Relaxed structures from a DFT study of Al substituting for Si at the coincidence interface of Si-terminated CoSi2(111) with Ru(0001)

They can include metastable forms and reference structures, such as a clean host or a free molecule. Learned potentials proposed many of the starting structures, and made any amorphous part.

A periodic cell (AlCo35Ru52Si69), relaxed in r2SCAN with the first 34 atoms held:
157
Lattice="9.3964 3.255 0 -7.5171 6.51 0 5.6379 -1.085 23.7908" pbc="T T T"
Ru 3.912 2.855 18.976
Ru 2.38 4.944 18.976
Ru 4.955 5.226 18.976
Ru 8.289 0.727 19.127
Ru 1.214 2.445 19.085
Ru 6.659 3.095 19.085
Ru 12.126 3.571 19.127
Ru 7.745 5.472 19.127
Ru 3.374 7.486 19.085
Ru 5.478 0.576 19.239
Ru -0.377 4.727 19.239
Ru 6.146 7.722 19.239
Ru 9.387 3.257 19.702
Si 7.393 1.989 21.032
Si 11.482 2.164 21.032
Si -1.889 5.427 21.043
Si 9.285 5.617 21.032
Si 3.792 1.95 21.06
Si 1.656 5.5 21.06
Si 5.798 5.575 21.06
Co 3.749 4.342 21.362
Co 9.461 1.158 21.522
Co 7.531 4.242 21.522
Co 11.167 4.371 21.522
Co 5.596 1.034 21.928
Co -0.04 4.396 21.928
Co 5.69 7.596 21.928
Si 1.897 3.27 22.482
Si 5.603 3.274 22.482
Si 9.387 3.257 22.494
Si 3.747 6.482 22.482
Si 7.528 0.05 22.628
Si 13.093 3.25 22.628
Si 7.539 6.47 22.628
Si -1.889 5.428 0.127
Si 3.77 2.185 0.172
Si 1.869 5.404 0.173
Si 5.607 5.44 0.173
Si -0.012 2.174 0.365
Si -5.647 5.431 0.366
Si -0.008 8.682 0.365
Co -3.724 4.331 0.976
Co 3.748 4.341 0.962
Co -0.024 4.387 0.976
Co -1.921 7.564 0.976
Co 1.911 1.113 1.078
Co 7.464 4.365 1.078
Co 1.871 7.549 1.077
Si 5.596 3.234 1.787
Si -1.876 3.281 1.82
Si 1.864 3.295 1.786
Si 9.385 3.256 1.815
Si -3.754 6.485 1.818
Si -0.039 6.511 1.82
Si 3.783 6.494 1.786
Si -3.765 4.342 3.311
Si -0.01 4.348 3.311
Si 3.749 4.343 3.289
Si -1.893 7.597 3.311
Si 1.88 1.088 3.362
Si 7.503 4.354 3.362
Si 1.863 7.59 3.361
Co -1.892 3.273 4.117
Co 1.88 3.266 4.078
Co 5.615 3.263 4.08
Co 9.386 3.257 4.095
Co -3.756 6.508 4.115
Co -0.022 6.503 4.117
Co 3.75 6.498 4.078
Si -0.006 2.18 4.829
Si 7.497 2.171 4.829
Si 3.752 8.672 4.829
Si 3.753 2.173 4.882
Si -1.891 5.427 4.907
Si 1.867 5.421 4.881
Si 5.623 5.43 4.882
Si -1.926 3.278 6.41
Si 1.902 3.254 6.371
Si 5.614 3.292 6.374
Si 9.386 3.259 6.375
Si -3.735 6.537 6.409
Si -0.007 6.473 6.409
Si 3.728 6.487 6.372
Co 7.463 2.149 7.112
Co -0.01 2.221 7.113
Co 3.789 8.658 7.112
Co 3.79 2.208 7.22
Co -1.89 5.429 7.239
Co 1.879 5.373 7.218
Co 5.576 5.448 7.221
Si 1.87 1.088 7.815
Si 7.505 4.342 7.814
Si 1.868 7.593 7.814
Si 5.611 1.073 8.032
Si -0.015 4.362 8.029
Si 5.645 7.591 8.03
Si 3.748 4.342 8.068
Si 7.491 2.129 9.364
Si -0.044 2.209 9.364
Si 3.793 8.694 9.363
Si 3.776 2.219 9.509
Si -1.891 5.429 9.501
Si 1.893 5.382 9.506
Si 5.572 5.433 9.508
Co 1.86 1.122 10.031
Co 7.48 4.322 10.031
Co 1.899 7.589 10.03
Co 5.554 1.012 10.476
Co -0.04 4.443 10.475
Co 5.726 7.574 10.476
Co 3.748 4.345 10.633
Si 1.691 3.109 10.938
Si 5.845 3.179 10.939
Al 9.384 3.258 10.914
Si 3.703 6.743 10.938
Si 3.526 0.007 10.963
Si 7.61 6.324 10.961
Si 0.103 6.699 10.963
Ru -1.891 5.43 12.295
Ru 1.372 0.974 12.784
Ru 7.851 3.971 12.783
Ru 2.018 8.082 12.783
Ru 4.121 1.198 12.91
Ru 6.731 1.452 12.867
Ru -0.248 3.205 12.867
Ru 0.837 5.589 12.91
Ru 6.285 6.24 12.911
Ru 4.758 8.37 12.867
Ru 2.541 3.455 13.02
Ru 5.119 3.742 13.02
Ru 3.583 5.83 13.02
Ru 2.747 0.242 14.922
Ru 1.118 2.451 14.947
Ru 6.701 3.008 14.946
Ru 9.386 3.256 14.857
Ru 7.8 5.523 14.923
Ru 0.701 7.257 14.923
Ru 3.427 7.566 14.946
Ru 5.508 0.455 14.955
Ru 3.923 2.7 15.029
Ru -0.495 4.762 14.958
Ru 2.242 5.011 15.03
Ru 5.082 5.312 15.031
Ru 6.235 7.809 14.956
Ru 9.506 1.721 17.039
Ru 2.416 3.374 16.967
Ru 5.253 3.673 16.967
Ru 7.993 3.921 17.038
Ru 10.656 4.13 17.04
Ru 3.575 5.983 16.968
Ru 4.074 1.117 17.057
Ru 6.793 1.423 17.079
Ru -0.304 3.166 17.079
Ru -1.89 5.428 17.126
Ru 0.793 5.672 17.057
Ru 6.376 6.238 17.056
Ru 4.754 8.44 17.08

A slab (AlCo35Ru52Si69), relaxed in r2SCAN with the first 34 atoms held:
157
Lattice="9.3964 3.255 0 -7.5171 6.51 0 0 0 34.78" pbc="T T F"
Ru 3.912 2.855 12.574
Ru 2.38 4.944 12.574
Ru 4.955 5.226 12.574
Ru -1.651 2.217 12.725
Ru 1.214 2.445 12.683
Ru 6.659 3.095 12.683
Ru -4.788 6.826 12.725
Ru 0.772 7.237 12.725
Ru 3.374 7.486 12.683
Ru -3.25 4.467 12.837
Ru -0.377 4.727 12.837
Ru -2.039 7.086 12.837
Ru 9.387 3.257 13.3
Si -0.111 2.362 14.631
Si -5.432 5.419 14.631
Si -1.889 5.427 14.641
Si -0.124 8.499 14.631
Si 3.792 1.951 14.658
Si 1.656 5.5 14.658
Si 5.798 5.575 14.658
Co 3.749 4.342 14.96
Co 1.771 1.116 15.12
Co 7.531 4.242 15.12
Co 1.944 7.668 15.12
Co -3.706 4.341 15.526
Co -0.04 4.396 15.526
Co -1.921 7.544 15.526
Si 1.897 3.27 16.08
Si 5.603 3.274 16.08
Si 9.387 3.257 16.092
Si 3.747 6.482 16.08
Si -1.857 3.215 16.226
Si -3.821 6.505 16.226
Si 0.011 6.56 16.226
Ru 1.297 0.908 6.504
Ru -3.039 2.942 6.516
Ru -0.306 3.17 6.519
Ru 2.449 3.412 6.503
Ru 5.206 3.677 6.503
Ru 7.95 3.932 6.504
Ru -4.63 5.183 6.519
Ru -1.886 5.425 6.522
Ru 0.841 5.671 6.516
Ru 3.6 5.933 6.503
Ru -3.463 7.665 6.516
Ru -0.722 7.923 6.518
Ru 2.006 8.181 6.503
Ru -1.592 2.255 8.539
Ru 1.123 2.482 8.516
Ru 3.912 2.736 8.513
Ru 6.674 2.994 8.516
Ru 9.387 3.256 8.533
Ru 2.28 5.003 8.514
Ru 5.059 5.282 8.514
Ru -4.779 6.754 8.538
Ru 0.709 7.266 8.538
Ru 3.454 7.546 8.517
Ru -3.184 4.534 8.562
Ru -0.466 4.75 8.562
Ru -2.012 6.995 8.561
Ru 2.43 3.393 10.542
Ru 5.231 3.674 10.543
Ru 3.588 5.96 10.542
Ru -3.04 2.961 10.634
Ru 0.824 5.664 10.635
Ru -3.448 7.659 10.634
Ru 1.266 0.893 10.66
Ru -0.296 3.168 10.681
Ru 7.977 3.916 10.661
Ru -4.642 5.178 10.682
Ru -1.888 5.429 10.723
Ru -0.728 7.937 10.682
Ru 2.003 8.217 10.661
Si 3.748 4.343 17.513
Si 1.848 1.097 17.562
Si 7.508 4.318 17.562
Si 1.889 7.61 17.562
Si -3.767 4.338 17.752
Si -0.009 4.346 17.752
Si -1.894 7.599 17.752
Co 1.915 3.242 18.366
Co 5.615 3.305 18.368
Co 9.386 3.256 18.359
Co 3.713 6.477 18.368
Co -1.885 3.21 18.473
Co -3.811 6.53 18.473
Co 0.026 6.539 18.473
Si 0.026 2.155 19.18
Si 3.765 2.193 19.203
Si -5.678 5.401 19.18
Si -1.89 5.426 19.214
Si 1.878 5.398 19.204
Si 5.599 5.432 19.209
Si -0.018 8.72 19.183
Si 1.872 3.252 20.702
Si 5.626 3.267 20.705
Si 9.387 3.251 20.691
Si 3.739 6.506 20.705
Si -1.891 3.253 20.761
Si -3.769 6.515 20.759
Si -0.011 6.513 20.762
Co -0.003 2.157 21.472
Co 3.751 2.183 21.494
Co -5.654 5.418 21.474
Co -1.891 5.426 21.503
Co 1.867 5.414 21.494
Co 5.616 5.428 21.504
Co -0.011 8.693 21.476
Si 1.871 1.079 22.24
Si -0.012 4.328 22.248
Si 7.504 4.34 22.246
Si -1.888 7.602 22.247
Si 1.864 7.592 22.239
Si -3.773 4.342 22.254
Si 3.742 4.343 22.254
Si -0.013 2.14 23.779
Si 3.727 2.185 23.792
Si -5.631 5.431 23.78
Si -1.887 5.425 23.808
Si 1.858 5.424 23.805
Si 5.622 5.425 23.807
Si -0.015 8.675 23.794
Co 1.869 1.079 24.547
Co -0.014 4.275 24.542
Co -1.941 7.621 24.542
Co 1.912 7.621 24.535
Co -3.77 4.338 24.559
Co 3.742 4.342 24.558
Co 7.5 4.337 24.552
Si -1.895 3.247 25.348
Si 1.869 3.245 25.342
Si 5.624 3.255 25.34
Si 9.383 3.254 25.334
Si -3.771 6.503 25.348
Si 3.747 6.508 25.341
Al -0.013 6.504 25.372
Si 1.865 1.08 26.853
Si -3.773 4.334 26.861
Si -0.016 4.335 26.866
Si 3.745 4.338 26.862
Si 7.5 4.34 26.857
Si -1.896 7.589 26.865
Si 1.863 7.593 26.863
Co -1.897 3.249 27.637
Co 1.873 3.246 27.629
Co 5.625 3.253 27.627
Co 9.38 3.257 27.622
Co -3.779 6.499 27.637
Co 3.743 6.502 27.628
Co -0.015 6.505 27.749
Si -0.013 2.168 28.278
Si 3.748 2.162 28.279
Si -5.659 5.418 28.277
Si -1.903 5.416 28.302
Si 1.871 5.412 28.297
Si 5.622 5.42 28.286
Si -0.013 8.686 28.295

A slab (AlCo35Ru52Si69), relaxed in r2SCAN with the first 34 atoms held:
157
Lattice="9.3964 3.255 0 -7.5171 6.51 0 0 0 34.78" pbc="T T F"
Ru 3.912 2.855 12.574
Ru 2.38 4.944 12.574
Ru 4.955 5.226 12.574
Ru -1.651 2.217 12.725
Ru 1.214 2.445 12.683
Ru 6.659 3.095 12.683
Ru -4.788 6.826 12.725
Ru 0.772 7.237 12.725
Ru 3.374 7.486 12.683
Ru -3.25 4.467 12.837
Ru -0.377 4.727 12.837
Ru -2.039 7.086 12.837
Ru 9.387 3.257 13.3
Si -0.111 2.362 14.631
Si -5.432 5.419 14.631
Si -1.889 5.427 14.641
Si -0.124 8.499 14.631
Si 3.792 1.951 14.658
Si 1.656 5.5 14.658
Si 5.798 5.575 14.658
Co 3.749 4.342 14.96
Co 1.771 1.116 15.12
Co 7.531 4.242 15.12
Co 1.944 7.668 15.12
Co -3.706 4.341 15.526
Co -0.04 4.396 15.526
Co -1.921 7.544 15.526
Si 1.897 3.27 16.08
Si 5.603 3.274 16.08
Si 9.387 3.257 16.092
Si 3.747 6.482 16.08
Si -1.857 3.215 16.226
Si -3.821 6.505 16.226
Si 0.011 6.56 16.226
Ru 1.298 0.908 6.504
Ru -3.038 2.941 6.517
Ru -0.306 3.17 6.519
Ru 2.449 3.412 6.503
Ru 5.206 3.676 6.503
Ru 7.95 3.931 6.504
Ru -4.63 5.182 6.52
Ru -1.886 5.424 6.522
Ru 0.841 5.671 6.516
Ru 3.6 5.932 6.503
Ru -3.462 7.665 6.516
Ru -0.721 7.922 6.518
Ru 2.006 8.181 6.504
Ru -1.592 2.255 8.539
Ru 1.123 2.482 8.516
Ru 3.912 2.736 8.513
Ru 6.674 2.993 8.517
Ru 9.388 3.256 8.533
Ru 2.28 5.002 8.514
Ru 5.059 5.282 8.514
Ru -4.779 6.754 8.539
Ru 0.709 7.265 8.538
Ru 3.455 7.546 8.517
Ru -3.184 4.533 8.562
Ru -0.466 4.749 8.562
Ru -2.012 6.995 8.561
Ru 2.43 3.393 10.542
Ru 5.231 3.674 10.543
Ru 3.588 5.96 10.543
Ru -3.04 2.961 10.634
Ru 0.824 5.664 10.635
Ru -3.447 7.659 10.634
Ru 1.266 0.893 10.66
Ru -0.296 3.167 10.681
Ru 7.978 3.916 10.661
Ru -4.642 5.178 10.682
Ru -1.888 5.428 10.723
Ru -0.728 7.937 10.682
Ru 2.004 8.217 10.66
Si 3.747 4.342 17.512
Si 1.848 1.096 17.562
Si 7.508 4.317 17.561
Si 1.888 7.611 17.561
Si -3.769 4.337 17.751
Si -0.007 4.345 17.752
Si -1.895 7.598 17.752
Co 1.916 3.241 18.367
Co 5.614 3.304 18.368
Co 9.385 3.255 18.36
Co 3.712 6.477 18.368
Co -1.885 3.209 18.473
Co -3.812 6.528 18.473
Co 0.026 6.538 18.473
Si 0.027 2.156 19.181
Si 3.765 2.19 19.208
Si -5.679 5.4 19.183
Si -1.891 5.425 19.213
Si 1.878 5.396 19.204
Si 5.599 5.43 19.205
Si -0.019 8.718 19.183
Si 1.877 3.249 20.702
Si 5.625 3.264 20.703
Si 9.385 3.254 20.693
Si 3.738 6.503 20.703
Si -1.891 3.251 20.76
Si -3.774 6.51 20.758
Si -0.012 6.511 20.76
Co 0 2.161 21.476
Co 3.754 2.174 21.499
Co -5.663 5.414 21.477
Co -1.892 5.423 21.504
Co 1.868 5.413 21.497
Co 5.615 5.426 21.497
Co -0.013 8.691 21.478
Si 1.87 1.076 22.239
Si -3.78 4.338 22.247
Si -0.011 4.328 22.247
Si 3.745 4.337 22.247
Si 7.506 4.343 22.239
Si -1.887 7.597 22.248
Si 1.859 7.59 22.242
Si -0.009 2.163 23.785
Si 3.749 2.163 23.801
Si -5.654 5.414 23.788
Si -1.894 5.418 23.801
Si 1.863 5.415 23.799
Si 5.623 5.42 23.798
Si -0.013 8.68 23.787
Co 1.867 1.073 24.541
Co -3.774 4.332 24.55
Co 3.746 4.334 24.548
Co 7.506 4.339 24.543
Co -1.887 7.586 24.549
Co 1.861 7.586 24.546
Co -0.016 4.329 24.551
Si -1.894 3.248 25.338
Si 1.872 3.239 25.326
Si 5.625 3.243 25.326
Si -3.769 6.507 25.332
Si -0.015 6.499 25.34
Si 3.742 6.501 25.331
Si 1.868 9.756 25.325
Si -3.769 4.318 26.846
Si -0.032 4.335 26.847
Si 7.512 4.345 26.842
Si 1.863 1.075 26.86
Si 3.744 4.334 26.866
Si -1.893 7.584 26.865
Si 1.862 7.586 26.851
Co -1.894 3.244 27.634
Co 1.83 3.264 27.599
Co 5.66 3.266 27.599
Co -3.774 6.458 27.605
Co -0.001 6.487 27.628
Co 3.746 6.517 27.616
Co 1.847 9.75 27.61
Si -0.008 2.151 28.278
Si -5.661 5.429 28.272
Si -1.89 5.423 28.286
Si 1.881 5.412 28.275
Si 5.614 5.413 28.279
Si -0.023 8.655 28.274
Al 3.746 2.158 28.424

A slab (AlCo35Ru52Si69), relaxed in r2SCAN with the first 34 atoms held:
157
Lattice="9.3964 3.255 0 -7.5171 6.51 0 0 0 34.78" pbc="T T F"
Ru 3.912 2.855 12.574
Ru 2.38 4.944 12.574
Ru 4.955 5.226 12.574
Ru -1.651 2.217 12.725
Ru 1.214 2.445 12.683
Ru 6.659 3.095 12.683
Ru -4.788 6.826 12.725
Ru 0.772 7.237 12.725
Ru 3.374 7.486 12.683
Ru -3.25 4.467 12.837
Ru -0.377 4.727 12.837
Ru -2.039 7.086 12.837
Ru 9.387 3.257 13.3
Si -0.111 2.362 14.631
Si -5.432 5.419 14.631
Si -1.889 5.427 14.641
Si -0.124 8.499 14.631
Si 3.792 1.951 14.658
Si 1.656 5.5 14.658
Si 5.798 5.575 14.658
Co 3.749 4.342 14.96
Co 1.771 1.116 15.12
Co 7.531 4.242 15.12
Co 1.944 7.668 15.12
Co -3.706 4.341 15.526
Co -0.04 4.396 15.526
Co -1.921 7.544 15.526
Si 1.897 3.27 16.08
Si 5.603 3.274 16.08
Si 9.387 3.257 16.092
Si 3.747 6.482 16.08
Si -1.857 3.215 16.226
Si -3.821 6.505 16.226
Si 0.011 6.56 16.226
Ru 1.298 0.907 6.504
Ru -3.038 2.941 6.516
Ru -0.305 3.17 6.519
Ru 2.449 3.412 6.503
Ru 5.206 3.676 6.502
Ru 7.95 3.931 6.503
Ru -4.63 5.182 6.519
Ru -1.886 5.424 6.522
Ru 0.841 5.67 6.516
Ru 3.6 5.932 6.503
Ru -3.462 7.665 6.516
Ru -0.721 7.922 6.518
Ru 2.006 8.181 6.503
Ru -1.592 2.255 8.539
Ru 1.123 2.482 8.516
Ru 3.912 2.736 8.513
Ru 6.674 2.993 8.516
Ru 9.388 3.256 8.533
Ru 2.28 5.002 8.513
Ru 5.059 5.282 8.513
Ru -4.779 6.754 8.538
Ru 0.709 7.265 8.538
Ru 3.455 7.545 8.517
Ru -3.184 4.533 8.561
Ru -0.466 4.749 8.562
Ru -2.012 6.995 8.56
Ru 2.43 3.393 10.542
Ru 5.231 3.674 10.542
Ru 3.588 5.959 10.542
Ru -3.04 2.961 10.634
Ru 0.824 5.664 10.635
Ru -3.447 7.659 10.634
Ru 1.266 0.893 10.66
Ru -0.296 3.167 10.681
Ru 7.978 3.916 10.661
Ru -4.642 5.178 10.681
Ru -1.888 5.428 10.723
Ru -0.728 7.937 10.682
Ru 2.004 8.217 10.66
Si 3.748 4.342 17.511
Si 1.847 1.096 17.562
Si 7.508 4.317 17.562
Si 1.888 7.61 17.561
Si -3.768 4.336 17.751
Si -0.008 4.345 17.752
Si -1.895 7.597 17.752
Co 1.916 3.241 18.366
Co 5.614 3.303 18.368
Co 9.385 3.255 18.361
Co 3.712 6.476 18.367
Co -1.884 3.209 18.473
Co -3.812 6.527 18.473
Co 0.026 6.539 18.473
Si 0.027 2.155 19.182
Si 3.765 2.189 19.205
Si -5.679 5.399 19.183
Si -1.89 5.424 19.212
Si 1.877 5.397 19.204
Si 5.6 5.431 19.205
Si -0.018 8.718 19.183
Si 1.875 3.247 20.702
Si 5.627 3.263 20.703
Si 9.385 3.253 20.695
Si 3.738 6.504 20.702
Si -1.889 3.251 20.76
Si -3.774 6.507 20.76
Si -0.012 6.512 20.76
Co 0.001 2.16 21.478
Co 3.755 2.172 21.495
Co -5.662 5.413 21.479
Co -1.891 5.422 21.501
Co 1.867 5.412 21.494
Co 5.617 5.427 21.495
Co -0.013 8.692 21.479
Si 1.872 1.074 22.243
Si 3.746 4.336 22.226
Si 7.506 4.343 22.244
Si 1.859 7.588 22.244
Si -3.778 4.338 22.251
Si -0.011 4.328 22.251
Si -1.887 7.595 22.252
Si -0.004 2.161 23.789
Si 3.749 2.156 23.8
Si -5.657 5.411 23.79
Si -1.892 5.417 23.799
Si 1.861 5.417 23.8
Si 5.628 5.423 23.801
Si -0.016 8.682 23.789
Co 1.87 1.067 24.548
Co 3.746 4.33 24.501
Co 7.51 4.34 24.548
Co 1.855 7.587 24.548
Co -3.773 4.337 24.553
Co -0.017 4.328 24.553
Co -1.886 7.584 24.553
Si -1.895 3.248 25.344
Si 1.863 3.239 25.342
Si 5.633 3.243 25.341
Si -3.766 6.501 25.343
Si -0.014 6.495 25.345
Si 3.744 6.505 25.341
Si 1.867 9.755 25.331
Si 1.867 1.074 26.852
Si -3.772 4.335 26.853
Si -0.019 4.33 26.854
Al 3.744 4.329 26.879
Si 7.503 4.334 26.852
Si -1.891 7.582 26.853
Si 1.862 7.584 26.852
Co -1.896 3.247 27.635
Co -3.769 6.5 27.634
Co -0.015 6.495 27.636
Co 1.865 9.754 27.62
Co 1.818 3.217 27.653
Co 5.672 3.216 27.653
Co 3.745 6.552 27.652
Si -0.04 2.141 28.293
Si 3.745 2.145 28.283
Si -5.653 5.443 28.292
Si -1.893 5.414 28.283
Si 1.856 5.421 28.282
Si 5.636 5.418 28.282
Si 0.015 8.652 28.294

A slab (AlCo35Ru52Si69), relaxed in r2SCAN with the first 34 atoms held:
157
Lattice="9.3964 3.255 0 -7.5171 6.51 0 0 0 34.78" pbc="T T F"
Ru 3.912 2.855 12.574
Ru 2.38 4.944 12.574
Ru 4.955 5.226 12.574
Ru -1.651 2.217 12.725
Ru 1.214 2.445 12.683
Ru 6.659 3.095 12.683
Ru -4.788 6.826 12.725
Ru 0.772 7.237 12.725
Ru 3.374 7.486 12.683
Ru -3.25 4.467 12.837
Ru -0.377 4.727 12.837
Ru -2.039 7.086 12.837
Ru 9.387 3.257 13.3
Si -0.111 2.362 14.631
Si -5.432 5.419 14.631
Si -1.889 5.427 14.641
Si -0.124 8.499 14.631
Si 3.792 1.951 14.658
Si 1.656 5.5 14.658
Si 5.798 5.575 14.658
Co 3.749 4.342 14.96
Co 1.771 1.116 15.12
Co 7.531 4.242 15.12
Co 1.944 7.668 15.12
Co -3.706 4.341 15.526
Co -0.04 4.396 15.526
Co -1.921 7.544 15.526
Si 1.897 3.27 16.08
Si 5.603 3.274 16.08
Si 9.387 3.257 16.092
Si 3.747 6.482 16.08
Si -1.857 3.215 16.226
Si -3.821 6.505 16.226
Si 0.011 6.56 16.226
Al -3.315 6.084 4.653
Ru 1.302 0.904 6.495
Ru -3.041 2.947 6.506
Ru -0.308 3.167 6.521
Ru 2.443 3.395 6.503
Ru 5.206 3.677 6.504
Ru 7.943 3.933 6.502
Ru -4.695 5.14 6.495
Ru -1.816 5.386 6.492
Ru 0.832 5.686 6.516
Ru 3.61 5.936 6.504
Ru -3.477 7.747 6.486
Ru -0.726 7.92 6.507
Ru 2 8.183 6.505
Ru -1.595 2.254 8.537
Ru 1.119 2.477 8.514
Ru 3.909 2.748 8.529
Ru 6.674 2.993 8.513
Ru 9.385 3.26 8.528
Ru 2.279 5.004 8.507
Ru 5.064 5.282 8.511
Ru -4.782 6.758 8.54
Ru 0.704 7.269 8.538
Ru 3.44 7.538 8.531
Ru -3.184 4.531 8.561
Ru -0.455 4.747 8.578
Ru -2.013 6.994 8.56
Ru 2.426 3.395 10.542
Ru 5.234 3.675 10.543
Ru 3.589 5.956 10.543
Ru -3.043 2.964 10.633
Ru 0.825 5.666 10.636
Ru -3.449 7.657 10.627
Ru 1.268 0.892 10.659
Ru -0.296 3.165 10.683
Ru 7.975 3.917 10.661
Ru -4.641 5.18 10.673
Ru -1.891 5.429 10.714
Ru -0.729 7.937 10.678
Ru 2 8.221 10.661
Si 3.748 4.343 17.516
Si 1.849 1.099 17.562
Si 7.507 4.318 17.561
Si 1.891 7.609 17.562
Si -3.768 4.339 17.754
Si -0.009 4.346 17.754
Si -1.893 7.598 17.754
Co 1.915 3.245 18.368
Co 5.614 3.304 18.37
Co 9.386 3.256 18.355
Co 3.714 6.478 18.37
Co -1.889 3.208 18.472
Co -3.811 6.535 18.473
Co 0.031 6.537 18.472
Si 0.025 2.157 19.177
Si 3.764 2.196 19.222
Si -5.678 5.403 19.178
Si -1.89 5.426 19.205
Si 1.881 5.399 19.222
Si 5.597 5.429 19.223
Si -0.017 8.719 19.177
Si 1.881 3.252 20.704
Si 5.626 3.268 20.705
Si 9.387 3.256 20.682
Si 3.739 6.504 20.704
Si -1.904 3.245 20.757
Si -3.771 6.531 20.757
Si 0.008 6.504 20.757
Co -0.002 2.163 21.469
Co 3.755 2.201 21.528
Co -5.658 5.421 21.471
Co -1.89 5.426 21.486
Co 1.89 5.404 21.528
Co 5.599 5.418 21.529
Co -0.008 8.691 21.47
Si 1.87 1.083 22.233
Si -3.776 4.344 22.233
Si -0.01 4.331 22.232
Si 7.507 4.342 22.233
Si -1.884 7.6 22.234
Si 1.868 7.593 22.233
Si 3.748 4.34 22.371
Si -0.003 2.175 23.777
Si 3.742 2.185 23.819
Si -5.647 5.417 23.779
Si -1.889 5.426 23.779
Si 1.885 5.424 23.818
Si 5.621 5.412 23.82
Si -0.017 8.684 23.779
Co 1.864 1.075 24.538
Co -3.763 4.335 24.528
Co -0.009 4.346 24.528
Co 7.52 4.338 24.538
Co -1.895 7.592 24.529
Co 1.864 7.604 24.538
Co 3.749 4.34 24.727
Si 1.85 3.236 25.297
Si 5.653 3.245 25.299
Si -1.876 3.257 25.308
Si 9.388 3.252 25.316
Si -3.772 6.495 25.309
Si -0.02 6.518 25.309
Si 3.745 6.535 25.295
Si 1.879 1.085 26.837
Si -3.76 4.273 26.825
Si 7.504 4.346 26.837
Si 0.041 4.378 26.823
Si -1.95 7.617 26.825
Si 1.865 7.585 26.837
Co 2.044 3.355 27.535
Co 5.455 3.353 27.537
Co 3.749 6.302 27.532
Co -1.792 3.266 27.593
Co 9.388 3.252 27.6
Co -3.807 6.416 27.595
Co -0.069 6.586 27.595
Si 3.741 2.038 28.224
Si 0.137 2.244 28.196
Si -5.655 5.254 28.195
Si -1.89 5.423 28.218
Si 1.76 5.495 28.224
Si 5.746 5.481 28.223
Si -0.148 8.766 28.196
